Relaxed point defects in NdCdAsO (R-3m)

Each is one defect in a periodic cell, named by the atoms that it adds and removes. Nearby atoms may have rearranged, and its site needn't be the most stable one. Unless it was free, the lattice is the bulk crystal's, which may come from another functional.

Cd in place of one O atom (As14Cd15Nd14O13, charge -1, atomic moments summing to 0.4 μB), loosely relaxed in r2SCAN:
56
Lattice="8.4061 7.2799 0 -2.1015 10.9198 0 0 4.8532 10.8172" pbc="T T T"
O 1.194 4.167 0.664
O 2.059 8.474 0.848
O 6.243 8.474 0.831
O 3.538 11.933 0.826
O 4.293 4.913 0.887
O -0.019 12.032 0.871
O 6.275 16.04 0.885
Nd 0.052 2.31 1.377
Nd 2.243 6.077 1.412
Nd 0.072 9.719 1.438
Nd 4.12 9.712 1.389
Nd 1.866 13.411 1.415
Nd 6.263 6.19 1.456
Nd 6.163 13.776 1.639
As 6.312 11.112 2.805
As -0.033 7.269 3.381
As 4.235 7.35 3.457
As 2.11 10.95 3.545
As 4.103 14.597 3.49
As 6.242 18.251 3.51
As 1.988 3.669 3.611
Cd 6.274 8.87 4.282
Cd -0.249 4.803 4.404
Cd 2.079 8.482 4.403
Cd 4.364 12.075 4.381
Cd 0.002 12.125 4.49
Cd 2.005 15.84 4.467
Cd 6.269 15.78 4.505
Cd 6.235 18.291 6.22
Cd -0.024 7.354 6.347
Cd 4.551 7.372 6.315
Cd 6.258 10.638 6.382
Cd 2.058 10.933 6.379
Cd -0.107 14.459 6.387
Cd 4.24 14.592 6.424
As -0.119 4.882 7.226
As 2.278 8.396 7.192
As 4.233 12.107 7.242
As 2.02 15.759 7.261
As 6.325 15.893 7.441
As -0.078 12.028 7.524
As 4.413 19.287 7.823
Nd 2.067 6.015 9.344
Nd 0.592 9.387 9.401
Nd 4.32 9.739 9.402
Nd 2.049 13.273 9.353
Nd 6.224 13.417 9.368
Nd 3.709 16.783 9.434
Nd 6.284 21.071 9.393
Cd 6.431 18.033 9.504
O 0.005 7.045 9.868
O 2.33 10.993 9.893
O 6.264 11.059 9.95
O 4.09 14.452 9.902
O 0.047 14.635 9.931
O 1.84 18.29 9.921

Cd in place of one O atom (As14Cd15Nd14O13, charge -3, atomic moments summing to 0.5 μB), loosely relaxed in r2SCAN:
56
Lattice="8.4061 7.2799 0 -2.1015 10.9198 0 0 4.8532 10.8172" pbc="T T T"
O 1.247 4.125 0.627
O 6.262 8.45 0.843
O 2.054 8.457 0.813
O 3.366 11.81 0.847
O 4.292 4.913 0.869
O -0.028 12.019 0.861
O 6.286 16.118 0.881
Nd 0.069 2.298 1.377
Nd 2.23 6.077 1.374
Nd 0.088 9.705 1.417
Nd 4.093 9.669 1.398
Nd 1.842 13.426 1.408
Nd 6.264 6.173 1.453
Nd 6.165 13.84 1.646
As 6.302 11.129 2.711
As 0.008 7.208 3.218
As 4.214 7.357 3.459
As 4.104 14.595 3.459
As 6.239 18.224 3.543
As 1.97 3.698 3.582
As 2.102 10.915 3.557
Cd 6.273 8.906 4.267
Cd -0.3 4.815 4.404
Cd 1.996 8.43 4.427
Cd 4.375 12.07 4.353
Cd 0.003 12.147 4.5
Cd 6.355 15.687 4.503
Cd 2.022 15.835 4.451
Cd 6.234 18.196 6.245
Cd 4.554 7.415 6.329
Cd -0.209 7.434 6.396
Cd 6.278 10.62 6.398
Cd 2.091 10.962 6.37
Cd -0.07 14.509 6.359
Cd 4.426 14.695 6.435
As -0.101 4.916 7.233
As 2.234 8.399 7.177
As 4.27 12.165 7.216
As 2.089 15.771 7.22
As -0.062 12.077 7.428
As 6.324 16.04 7.824
As 4.437 19.262 7.85
Nd 2.072 6.025 9.331
Nd 2.046 13.267 9.315
Nd 0.566 9.402 9.38
Nd 4.324 9.734 9.385
Nd 6.233 13.4 9.388
Nd 6.31 21.026 9.382
Nd 3.685 16.75 9.477
Cd 6.385 18.019 9.692
O 0.012 7.023 9.883
O 2.339 11.002 9.858
O 6.257 11.041 9.943
O 4.08 14.406 9.914
O 0.061 14.635 9.902
O 1.842 18.301 9.92

Cd in place of one As atom (As13Cd15Nd14O14, charge +3), relaxed in r2SCAN:
56
Lattice="8.4061 7.2799 0 -2.1015 10.9198 0 0 4.8532 10.8172" pbc="T T T"
O -0.001 4.873 0.821
O 4.19 4.85 0.828
O 2.13 8.496 0.83
O 4.218 12.137 0.843
O 6.377 8.456 0.867
O -0.071 12.093 0.86
O 6.315 15.869 0.864
Nd -0.004 2.514 1.325
Nd 6.235 6.022 1.331
Nd 0.089 9.676 1.326
Nd 2.105 6.067 1.376
Nd 4.241 9.709 1.395
Nd 2.097 13.335 1.398
Nd 6.308 13.374 1.362
As 2.053 3.627 3.418
As 4.255 7.239 3.428
As 0.055 7.359 3.415
As 2.072 10.921 3.416
As 6.31 10.949 3.42
As 4.167 14.625 3.399
Cd 6.277 18.117 3.745
Cd -0.005 4.906 4.433
Cd 2.176 8.503 4.448
Cd 4.178 12.175 4.417
Cd 0.181 12.245 4.547
Cd 2.057 15.752 4.473
Cd 6.077 8.648 4.556
Cd 6.305 15.397 4.577
Cd 4.186 7.224 6.394
Cd 0.091 7.28 6.392
Cd 2.163 10.877 6.36
Cd 6.332 11.008 6.36
Cd 4.115 14.537 6.397
Cd -0.034 14.615 6.386
Cd 6.311 18.198 6.693
As 0.048 12.144 7.284
As 4.211 12.121 7.333
As 6.298 15.716 7.284
As 4.182 19.448 7.28
As 0 4.871 7.368
As 2.131 8.487 7.359
As 2.079 15.758 7.372
Nd 0.01 9.716 9.343
Nd 4.161 9.685 9.345
Nd 2.079 6.053 9.373
Nd 2.136 13.331 9.352
Nd 6.305 13.314 9.377
Nd 4.165 16.967 9.378
Nd 6.299 20.665 9.38
O -0.019 7.323 9.891
O 2.093 10.92 9.912
O 6.27 10.889 9.884
O 0.028 14.522 9.887
O 4.231 14.561 9.933
O 2.095 18.179 9.934
O 6.298 18.238 9.896

Cd in place of one As atom (As13Cd15Nd14O14, charge -1), loosely relaxed in r2SCAN:
56
Lattice="8.4061 7.2799 0 -2.1015 10.9198 0 0 4.8532 10.8172" pbc="T T T"
O 0.015 4.876 0.842
O 6.232 8.571 0.808
O 0.034 12.152 0.85
O 6.304 15.687 0.797
O 4.202 4.827 0.86
O 2.124 8.45 0.861
O 4.165 12.126 0.857
Nd -0.031 2.439 1.39
Nd 2.131 6.052 1.411
Nd -0.011 9.65 1.373
Nd 4.2 9.718 1.405
Nd 2.096 13.339 1.416
Nd 6.325 13.348 1.419
Nd 4.246 16.996 1.372
Cd 6.335 18.212 3.311
As 0.104 7.192 3.433
As 6.18 11.048 3.444
As 2.096 3.599 3.476
As 4.356 7.326 3.488
As 1.91 10.952 3.497
As 4.245 14.632 3.475
Cd -0.027 4.79 4.444
Cd 2.171 8.492 4.393
Cd 6.479 8.667 4.449
Cd 4.051 12.191 4.424
Cd 2.084 15.79 4.42
Cd 6.469 15.808 4.386
Cd -0.082 12.198 4.681
Cd 6.284 18.14 6.231
Cd -0.01 7.28 6.342
Cd 4.276 7.296 6.344
Cd 4.284 14.607 6.322
Cd 2.072 10.888 6.419
Cd 6.252 10.91 6.382
Cd 0.018 14.577 6.443
As -0.025 4.837 7.333
As 2.121 8.447 7.332
As 4.169 12.15 7.335
As 2.138 15.766 7.336
As 4.225 19.404 7.433
As -0.026 12.109 7.457
As 6.333 15.753 7.46
Nd 6.272 20.579 9.336
Nd 2.091 6.052 9.384
Nd -0.022 9.687 9.365
Nd 4.187 9.677 9.376
Nd 2.098 13.325 9.375
Nd 6.271 13.354 9.351
Nd 4.195 16.98 9.372
O 0.018 7.238 9.93
O 2.126 10.902 9.941
O 6.287 10.939 9.931
O 0.006 14.573 9.922
O 4.146 14.557 9.938
O 2.078 18.195 9.943
O 6.288 18.151 9.948

Cd in place of one As atom (As13Cd15Nd14O14, charge -3), loosely relaxed in r2SCAN:
56
Lattice="8.4061 7.2799 0 -2.1015 10.9198 0 0 4.8532 10.8172" pbc="T T T"
O 6.233 8.592 0.823
O 0.091 12.186 0.839
O 6.281 15.669 0.824
O 4.193 4.82 0.87
O 0.004 4.902 0.865
O 2.117 8.459 0.873
O 4.191 12.141 0.854
Nd 4.203 9.724 1.427
Nd 2.119 13.358 1.427
Nd 6.313 13.351 1.439
Nd 0.022 2.4 1.472
Nd 2.12 6.072 1.457
Nd -0.006 9.742 1.473
Nd 4.252 17.017 1.468
Cd 6.309 18.217 3.32
As 4.138 7.353 3.449
As 2.186 3.686 3.47
As -0.019 7.218 3.46
As 2.169 10.917 3.464
As 6.292 10.978 3.454
As 4.174 14.546 3.465
Cd 0.034 4.793 4.443
Cd 6.344 8.476 4.366
Cd -0.023 12.104 4.355
Cd 6.297 15.839 4.392
Cd 2.147 15.862 4.444
Cd 2.017 8.496 4.453
Cd 4.218 12.15 4.478
Cd 6.305 18.209 6.149
Cd 0.029 14.479 6.347
Cd -0.078 7.272 6.358
Cd 4.246 7.33 6.366
Cd 6.303 10.846 6.365
Cd 2.044 10.951 6.374
Cd 4.268 14.593 6.371
As 0.012 4.818 7.336
As 2.082 8.482 7.338
As 2.106 15.769 7.338
As 4.202 12.122 7.356
As -0.018 12.112 7.489
As 6.314 15.782 7.488
As 4.212 19.393 7.489
Nd 2.099 6.062 9.393
Nd -0.021 9.702 9.404
Nd 4.203 9.696 9.409
Nd 2.064 13.33 9.41
Nd 6.289 13.361 9.385
Nd 4.2 16.98 9.377
Nd 6.28 20.587 9.382
O 4.14 14.559 9.941
O 2.084 18.202 9.938
O 0.036 7.232 9.97
O 2.13 10.902 9.963
O 6.308 10.964 9.98
O 0 14.607 9.979
O 6.294 18.155 9.958

Cd in place of one As atom (As13Cd15Nd14O14, charge -2, atomic moments summing to 0.5 μB), loosely relaxed in r2SCAN:
56
Lattice="8.4061 7.2799 0 -2.1015 10.9198 0 0 4.8532 10.8172" pbc="T T T"
O 0.008 4.883 0.844
O 6.232 8.585 0.81
O 4.18 12.131 0.845
O 0.069 12.173 0.835
O 6.3 15.681 0.803
O 4.198 4.827 0.859
O 2.111 8.456 0.856
Nd -0.005 2.413 1.427
Nd 2.124 6.066 1.435
Nd -0.013 9.7 1.421
Nd 4.197 9.722 1.419
Nd 2.111 13.347 1.424
Nd 6.324 13.352 1.426
Nd 4.252 17.011 1.421
Cd 6.318 18.217 3.31
As 0.036 7.203 3.442
As 6.244 11.007 3.442
As 2.138 3.635 3.468
As 4.238 7.33 3.462
As 2.049 10.933 3.473
As 4.213 14.592 3.47
Cd 0.004 4.791 4.446
Cd 2.09 8.485 4.422
Cd 6.399 8.569 4.4
Cd 4.141 12.165 4.443
Cd 2.112 15.817 4.43
Cd 6.387 15.822 4.384
Cd -0.045 12.142 4.528
Cd 6.279 18.172 6.187
Cd 4.278 14.596 6.346
Cd -0.045 7.28 6.35
Cd 4.262 7.312 6.351
Cd 2.067 10.918 6.395
Cd 6.28 10.876 6.369
Cd 0.023 14.534 6.394
As -0.008 4.83 7.331
As 2.102 8.464 7.331
As 4.191 12.134 7.343
As 2.125 15.768 7.332
As -0.023 12.111 7.448
As 6.321 15.77 7.473
As 4.214 19.401 7.458
Nd 6.275 20.584 9.348
Nd 2.096 6.058 9.379
Nd -0.022 9.697 9.372
Nd 4.197 9.687 9.383
Nd 2.081 13.326 9.378
Nd 6.281 13.357 9.363
Nd 4.198 16.983 9.362
O 0.028 7.237 9.946
O 0.002 14.59 9.947
O 4.139 14.556 9.94
O 2.082 18.201 9.94
O 6.292 18.155 9.948
O 2.129 10.902 9.95
O 6.3 10.951 9.955

Cd in place of one Nd atom (As14Cd15Nd13O14, charge -1), loosely relaxed in r2SCAN:
56
Lattice="8.4061 7.2799 0 -2.1015 10.9198 0 0 4.8532 10.8172" pbc="T T T"
O 0.408 4.618 0.84
O 3.814 11.923 0.849
O 6.319 16.202 0.833
O 4.189 4.865 0.874
O 2.119 8.503 0.87
O 6.301 8.471 0.879
O 0.002 12.143 0.868
Nd 0.04 2.402 1.427
Nd 2.158 6.049 1.424
Nd 6.318 6.116 1.425
Nd 4.172 9.695 1.425
Nd 0.017 9.756 1.421
Nd 2.063 13.34 1.425
Cd 6.272 13.399 1.638
As -0.096 7.255 3.336
As 6.308 11.02 3.344
As 4.274 14.533 3.351
As 2.128 3.642 3.548
As 4.207 7.286 3.513
As 2.068 10.903 3.531
As 6.283 18.24 3.542
Cd 2.024 8.434 4.412
Cd 6.278 8.593 4.415
Cd 4.188 12.125 4.442
Cd 2.176 15.742 4.429
Cd 0.006 4.863 4.453
Cd -0.013 12.132 4.521
Cd 6.297 15.793 4.471
Cd -0.043 7.259 6.38
Cd 4.214 7.29 6.373
Cd 2.062 10.901 6.387
Cd 6.316 10.918 6.359
Cd 0.037 14.535 6.403
Cd 4.244 14.549 6.37
Cd 6.294 18.224 6.392
As 2.067 8.461 7.345
As 4.198 12.113 7.314
As 0.01 4.823 7.362
As 2.145 15.771 7.358
As 6.304 15.786 7.392
As 4.202 19.419 7.394
As -0.013 12.115 7.458
Nd 2.087 6.059 9.378
Nd 4.177 9.71 9.395
Nd 2.105 13.344 9.393
Nd 6.283 13.323 9.402
Nd -0.013 9.693 9.479
Nd 4.183 16.982 9.474
Nd 6.292 20.62 9.459
O -0.036 7.209 9.936
O 6.231 10.919 9.934
O 2.139 10.967 9.931
O 4.234 14.509 9.935
O 0.064 14.593 9.931
O 2.054 18.249 9.932
O 6.282 18.19 10.181

One O vacancy (As32Cd32Nd32O31, charge +2), relaxed in r2SCAN:
127
Lattice="8.4061 -4.8532 -10.8172 0 9.7065 -10.8172 8.4061 4.8532 10.8172" pbc="T T T"
As 8.417 4.852 -18.153
Cd 8.412 2.428 -17.197
Cd 6.314 6.071 -17.195
Cd 10.521 6.068 -17.196
Cd 8.409 4.862 -15.295
As 8.408 2.505 -14.136
As 6.359 6.045 -14.146
As 10.457 6.048 -14.146
Nd 6.043 3.482 -12.357
Nd 10.78 3.484 -12.357
Nd 8.411 7.587 -12.357
Nd 8.409 -0.026 -12.269
Nd 4.189 7.287 -12.268
Nd 12.632 7.286 -12.266
O 8.411 -2.413 -11.683
O 6.237 1.178 -11.686
O 10.588 1.181 -11.685
O 4.141 4.815 -11.686
O 12.683 4.819 -11.687
O 2.116 8.495 -11.684
O 14.71 8.493 -11.683
O 6.314 8.583 -11.688
O 10.51 8.577 -11.683
O 6.46 3.725 -10.107
O 10.361 3.73 -10.108
O 8.402 7.112 -10.108
O 8.409 0.012 -9.974
O 4.215 7.278 -9.973
O 12.607 7.279 -9.971
Nd 8.41 -2.42 -9.395
Nd 6.319 1.204 -9.402
Nd 10.506 1.202 -9.401
Nd 4.193 4.883 -9.401
Nd 12.628 4.883 -9.402
Nd 2.106 8.508 -9.395
Nd 6.291 8.506 -9.403
Nd 10.539 8.512 -9.398
Nd 14.722 8.505 -9.395
Nd 8.41 4.863 -9.258
As 4.222 2.432 -7.412
As 8.416 2.424 -7.372
As 12.608 2.429 -7.412
As 6.314 6.064 -7.374
As 10.515 6.063 -7.376
As 8.418 9.693 -7.415
As 6.31 -1.214 -7.333
As 10.511 -1.216 -7.334
As 2.112 6.073 -7.334
As 14.722 6.061 -7.333
As 4.216 9.707 -7.338
As 12.625 9.7 -7.335
Cd 4.2 0.017 -6.376
Cd 8.41 0.004 -6.379
Cd 12.62 0.013 -6.377
Cd 2.117 3.634 -6.38
Cd 6.297 3.632 -6.385
Cd 10.534 3.631 -6.385
Cd 14.711 3.624 -6.374
Cd 4.218 7.284 -6.384
Cd 8.414 7.301 -6.385
Cd 12.616 7.274 -6.383
Cd 6.333 10.924 -6.377
Cd 10.506 10.919 -6.379
Cd 4.201 2.435 -4.461
Cd 12.614 2.431 -4.46
Cd 8.409 2.493 -4.486
Cd 6.361 6.043 -4.486
Cd 10.457 6.043 -4.486
Cd 8.409 9.717 -4.461
Cd 6.304 -1.236 -4.423
Cd 10.506 -1.236 -4.428
Cd 2.077 6.096 -4.43
Cd 14.745 6.087 -4.425
Cd 4.181 9.728 -4.427
Cd 12.641 9.722 -4.43
As 4.207 0.012 -3.467
As 12.603 0.009 -3.467
As 8.406 0.081 -3.504
As 6.302 3.647 -3.468
As 10.515 3.647 -3.468
As 2.106 3.662 -3.467
As 14.711 3.653 -3.466
As 4.27 7.254 -3.51
As 8.408 7.297 -3.471
As 12.552 7.25 -3.51
As 6.305 10.928 -3.469
As 10.516 10.924 -3.47
Nd 2.099 1.211 -1.431
Nd 14.718 1.205 -1.43
Nd 6.291 1.255 -1.42
Nd 10.53 1.252 -1.42
Nd 4.233 4.816 -1.421
Nd 12.587 4.814 -1.42
Nd 8.411 4.853 -1.423
Nd 6.354 8.487 -1.421
Nd 10.471 8.488 -1.421
Nd 8.414 12.137 -1.431
O 4.204 2.431 -0.859
O 8.414 2.44 -0.858
O 12.618 2.428 -0.859
O 6.316 6.07 -0.859
O 10.509 6.069 -0.858
O 8.414 9.716 -0.861
O 2.089 1.209 0.867
O 6.29 1.226 0.875
O 10.532 1.223 0.876
O 14.73 1.207 0.868
O 4.202 4.837 0.876
O 12.616 4.837 0.876
O 8.41 4.858 0.864
O 6.324 8.51 0.875
O 10.497 8.511 0.875
O 8.412 12.153 0.867
Nd 4.209 2.438 1.438
Nd 8.411 2.448 1.436
Nd 12.615 2.439 1.439
Nd 6.318 6.075 1.434
Nd 10.506 6.073 1.435
Nd 8.412 9.717 1.438
As 6.312 3.642 3.458
As 10.514 3.637 3.459
As 8.416 7.277 3.459
Cd 8.414 4.855 4.45
Cd 10.504 3.648 6.367
Cd 6.309 3.652 6.367
Cd 8.413 7.283 6.368
As 8.408 4.864 7.37
